Relaxed structures from a DFT study of Mn substituting for Ni at the Σ3 (112)[1-10] symmetric tilt grain boundary in CsCl-type NiAl

They can include metastable forms and reference structures, such as a clean host or a free molecule. Learned potentials proposed many of the starting structures, and made any amorphous part.

A bicrystal and its third vector (Al88MnNi87, net moment 4 μB), relaxed in r2SCAN:
176
Lattice="8.0999 4.9602 0 -8.0999 4.9602 0 0 0 25.9952" pbc="T T T"
Al -1.013 0.848 0
Ni -5.063 3.334 0
Ni -1.013 3.334 0
Ni 3.038 3.333 0
Al -5.063 5.808 0
Al -1.012 5.809 0
Al 3.037 5.809 0
Ni -1.013 8.293 0
Al -3.038 2.492 1.303
Al 1.012 2.494 1.306
Ni -7.089 4.941 1.262
Ni -3.038 4.94 1.261
Ni 1.013 4.941 1.262
Ni 5.063 4.939 1.261
Al -3.037 7.453 1.306
Al 1.012 7.454 1.306
Ni -1.014 1.659 2.354
Al -5.064 4.15 2.382
Al -1.012 4.15 2.382
Al 3.038 4.149 2.385
Ni -5.064 6.619 2.354
Ni -1.013 6.619 2.354
Ni 3.037 6.619 2.353
Al -1.013 9.11 2.386
Al 1.01 0.843 3.564
Ni -3.037 3.336 3.576
Ni 1.012 3.34 3.584
Ni 5.062 3.335 3.586
Al -3.038 5.8 3.559
Al 1.013 5.803 3.563
Al 5.062 5.799 3.56
Ni 1.012 8.3 3.584
Al -1.013 2.498 4.725
Al 3.035 2.499 4.729
Ni -5.065 4.985 4.73
Ni -1.012 4.985 4.73
Ni 3.038 4.985 4.738
Ni 7.086 4.985 4.738
Al -1.011 7.46 4.729
Al 3.037 7.459 4.725
Ni 1.008 1.686 5.889
Al -3.038 4.146 5.898
Al 5.062 4.149 5.916
Al 1.012 4.155 5.916
Ni -3.038 6.636 5.88
Ni 1.016 6.646 5.888
Ni 5.062 6.634 5.88
Al 1.012 9.116 5.916
Al -1.014 0.825 7.073
Ni -5.059 3.296 7.092
Ni -1.016 3.296 7.093
Ni 3.035 3.298 7.102
Al -5.067 5.787 7.064
Al -1.009 5.787 7.064
Al 3.038 5.785 7.073
Ni -1.011 8.258 7.102
Al -3.038 2.468 8.247
Ni -3.038 4.94 8.208
Al -3.038 7.437 8.249
Al 1.006 2.486 8.259
Ni 5.062 4.943 8.254
Ni -7.086 4.963 8.253
Ni 1.01 4.963 8.253
Al 1.018 7.446 8.259
Ni -1.017 1.639 9.409
Al -5.061 4.134 9.414
Al -1.015 4.134 9.415
Al 3.033 4.136 9.426
Ni -5.072 6.602 9.396
Ni -1.004 6.602 9.396
Ni 3.04 6.599 9.408
Al -1.009 9.097 9.426
Al -3.038 5.759 10.516
Al 1.017 0.833 10.606
Ni -3.038 3.288 10.606
Ni 0.991 3.334 10.644
Ni 5.062 3.291 10.642
Al 1.007 5.794 10.606
Al 5.062 5.768 10.601
Ni 1.033 8.295 10.643
Al -1.018 2.478 11.686
Al 3.002 2.506 11.678
Ni -5.026 5.009 11.727
Ni -1.049 5.01 11.728
Ni 3.027 5.004 11.731
Ni 7.098 5.004 11.731
Al 3.041 7.439 11.686
Al -0.979 7.466 11.678
Ni 0.997 1.652 12.997
Al -3.038 3.998 12.997
Al 0.985 4.142 12.997
Al 5.062 4.133 12.997
Mn -3.039 6.491 12.997
Ni 1.023 6.611 12.997
Ni 5.06 6.557 12.997
Al 1.038 9.102 12.997
Al -1.019 2.478 14.308
Al 3.001 2.506 14.317
Ni -5.027 5.01 14.266
Ni -1.05 5.009 14.267
Ni 3.026 5.004 14.264
Ni 7.097 5.004 14.263
Al 3.04 7.439 14.308
Al -0.979 7.466 14.317
Al 1.016 0.833 15.389
Ni -3.039 3.288 15.389
Ni 0.99 3.335 15.351
Ni 5.061 3.29 15.352
Al 1.007 5.793 15.389
Al 5.062 5.768 15.393
Ni 1.032 8.294 15.351
Al -3.038 5.759 15.479
Ni -1.017 1.638 16.586
Al -5.061 4.134 16.58
Al -1.016 4.134 16.58
Al 3.033 4.136 16.569
Ni -5.072 6.601 16.599
Ni -1.005 6.602 16.598
Ni 3.04 6.599 16.586
Al -1.01 9.097 16.569
Al -3.038 2.468 17.748
Al 1.006 2.486 17.736
Ni 5.062 4.943 17.741
Ni -7.086 4.963 17.742
Ni 1.01 4.963 17.742
Al -3.038 7.437 17.745
Al 1.017 7.446 17.736
Ni -3.038 4.94 17.787
Al -1.014 0.825 18.922
Ni -5.059 3.296 18.902
Ni -1.017 3.296 18.902
Ni 3.035 3.298 18.893
Al -5.067 5.787 18.93
Al -1.01 5.787 18.93
Al 3.037 5.785 18.922
Ni -1.011 8.258 18.893
Ni 1.007 1.686 20.106
Al -3.038 4.146 20.097
Al 5.062 4.149 20.078
Al 1.012 4.155 20.078
Ni -3.038 6.636 20.114
Ni 1.015 6.646 20.106
Ni 5.061 6.634 20.115
Al 1.012 9.116 20.078
Al -1.013 2.498 21.269
Al 3.035 2.499 21.266
Ni -5.065 4.985 21.264
Ni -1.012 4.985 21.264
Ni 3.038 4.985 21.257
Ni 7.085 4.985 21.257
Al -1.011 7.459 21.265
Al 3.037 7.459 21.269
Al 1.01 0.843 22.431
Ni -3.038 3.336 22.419
Ni 1.012 3.34 22.411
Ni 5.062 3.335 22.409
Al -3.038 5.8 22.435
Al 1.013 5.803 22.431
Al 5.062 5.799 22.434
Ni 1.012 8.3 22.411
Ni -1.013 1.659 23.641
Al -5.064 4.15 23.612
Al -1.012 4.15 23.612
Al 3.037 4.149 23.609
Ni -5.063 6.619 23.641
Ni -1.012 6.619 23.64
Ni 3.038 6.619 23.641
Al -1.013 9.109 23.609
Al -3.038 2.492 24.691
Al 1.012 2.494 24.689
Ni -7.089 4.941 24.732
Ni -3.038 4.94 24.733
Ni 1.013 4.941 24.732
Ni 5.063 4.939 24.733
Al -3.037 7.453 24.689
Al 1.012 7.454 24.689

A bicrystal and its third vector (Al44MnNi43, net moment 3.9 μB), relaxed in r2SCAN:
88
Lattice="4.05 4.9602 -0.0001 -4.05 4.9602 0 0 -0.0003 26.0148" pbc="T T T"
Ni -1.013 3.318 0.001
Al -1.013 5.794 0.001
Al 3.038 5.794 0.001
Ni -1.013 8.278 0.001
Al 1.012 2.481 1.307
Ni -3.038 4.927 1.263
Ni 1.012 4.927 1.263
Al 1.012 7.441 1.307
Ni -1.012 1.646 2.355
Al -1.012 4.137 2.385
Al 3.037 4.137 2.384
Ni -1.013 6.606 2.354
Ni 1.012 3.325 3.583
Al -3.038 5.791 3.563
Al 1.012 5.791 3.562
Ni 1.012 8.288 3.582
Al -1.013 2.491 4.727
Ni -1.011 4.978 4.731
Ni 3.036 4.978 4.731
Al -1.013 7.451 4.727
Ni 1.012 1.676 5.886
Al -3.038 4.146 5.905
Al 1.012 4.148 5.913
Ni 1.012 6.635 5.882
Ni -1.011 3.297 7.092
Al -1.01 5.786 7.066
Al 3.035 5.786 7.066
Ni -1.014 8.257 7.092
Ni -3.038 4.955 8.221
Ni 1.012 4.952 8.249
Al 1.012 7.44 8.245
Al 1.012 2.484 8.253
Ni -1.023 1.645 9.402
Al -1.008 4.138 9.416
Al 3.033 4.138 9.416
Ni -1.003 6.605 9.402
Al -3.038 5.773 10.524
Al 1.012 5.779 10.604
Ni 1.012 8.267 10.608
Ni 1.012 3.317 10.661
Al -1.04 2.503 11.683
Ni -1.045 5.018 11.735
Ni 3.07 5.018 11.735
Al -0.986 7.463 11.683
Mn 1.012 1.537 13.008
Al -3.038 4.013 13.009
Al 1.012 4.146 13.009
Ni 1.013 6.567 13.009
Al -1.04 2.501 14.335
Ni -1.045 5.016 14.284
Ni 3.07 5.016 14.283
Al -0.986 7.461 14.335
Ni 1.012 3.315 15.356
Al 1.012 5.777 15.413
Ni 1.012 8.265 15.41
Al -3.038 5.771 15.493
Ni -1.023 1.642 16.615
Al -1.008 4.136 16.601
Al 3.033 4.136 16.601
Ni -1.003 6.603 16.615
Al 1.012 2.481 17.765
Ni 1.012 4.949 17.768
Ni -3.038 4.951 17.796
Al 1.012 7.437 17.773
Ni -1.011 3.294 18.925
Ni -1.014 8.254 18.925
Al -1.01 5.782 18.951
Al 3.035 5.782 18.951
Ni 1.012 1.673 20.131
Al -3.038 4.143 20.112
Al 1.012 4.145 20.105
Ni 1.012 6.632 20.135
Al -1.013 2.488 21.291
Ni -1.011 4.975 21.286
Ni 3.036 4.975 21.286
Al -1.013 7.448 21.29
Ni 1.012 3.322 22.434
Ni 1.012 8.285 22.436
Al -3.038 5.788 22.455
Al 1.012 5.788 22.456
Al -1.012 4.134 23.633
Al 3.037 4.134 23.633
Ni -1.013 1.644 23.663
Ni -1.013 6.604 23.662
Al 1.012 2.477 24.711
Al 1.012 7.437 24.711
Ni -3.038 4.923 24.755
Ni 1.012 4.924 24.756

A bicrystal and its third vector (Al22MnNi21, net moment 3.6 μB), relaxed in r2SCAN:
44
Lattice="4.05 0 0 0 4.9602 0.0003 -0.0003 0.0015 26.0728" pbc="T T T"
Al 3.037 0.838 0
Ni 3.038 3.323 0
Al 1.012 2.484 1.305
Ni 1.012 4.93 1.26
Ni 3.037 1.65 2.353
Al 3.037 4.141 2.381
Al 1.012 0.836 3.56
Ni 1.012 3.331 3.58
Ni 3.037 0.021 4.727
Al 3.037 2.495 4.724
Ni 1.012 1.679 5.883
Al 1.012 4.15 5.905
Al 3.037 0.828 7.063
Ni 3.037 3.302 7.087
Al 1.012 2.483 8.246
Ni 1.012 4.95 8.233
Ni 3.037 1.648 9.397
Al 3.037 4.14 9.415
Al 1.013 0.816 10.55
Ni 1.013 3.316 10.636
Ni 3.038 0.058 11.746
Al 3.038 2.513 11.687
Mn 1.013 1.504 13.036
Al 1.013 4.019 13.037
Ni 3.038 0.064 14.326
Al 3.038 2.518 14.386
Ni 1.013 3.321 15.439
Al 1.012 0.821 15.524
Ni 3.037 1.653 16.676
Al 3.037 4.145 16.657
Al 1.012 2.487 17.827
Ni 1.012 4.954 17.839
Al 3.037 0.831 19.009
Ni 3.037 3.305 18.985
Ni 1.012 1.681 20.189
Al 1.012 4.153 20.167
Ni 3.037 0.023 21.345
Al 3.037 2.497 21.348
Al 1.012 0.837 22.513
Ni 1.012 3.332 22.493
Ni 3.037 1.652 23.719
Al 3.037 4.142 23.691
Al 1.012 2.485 24.767
Ni 1.012 4.93 24.813
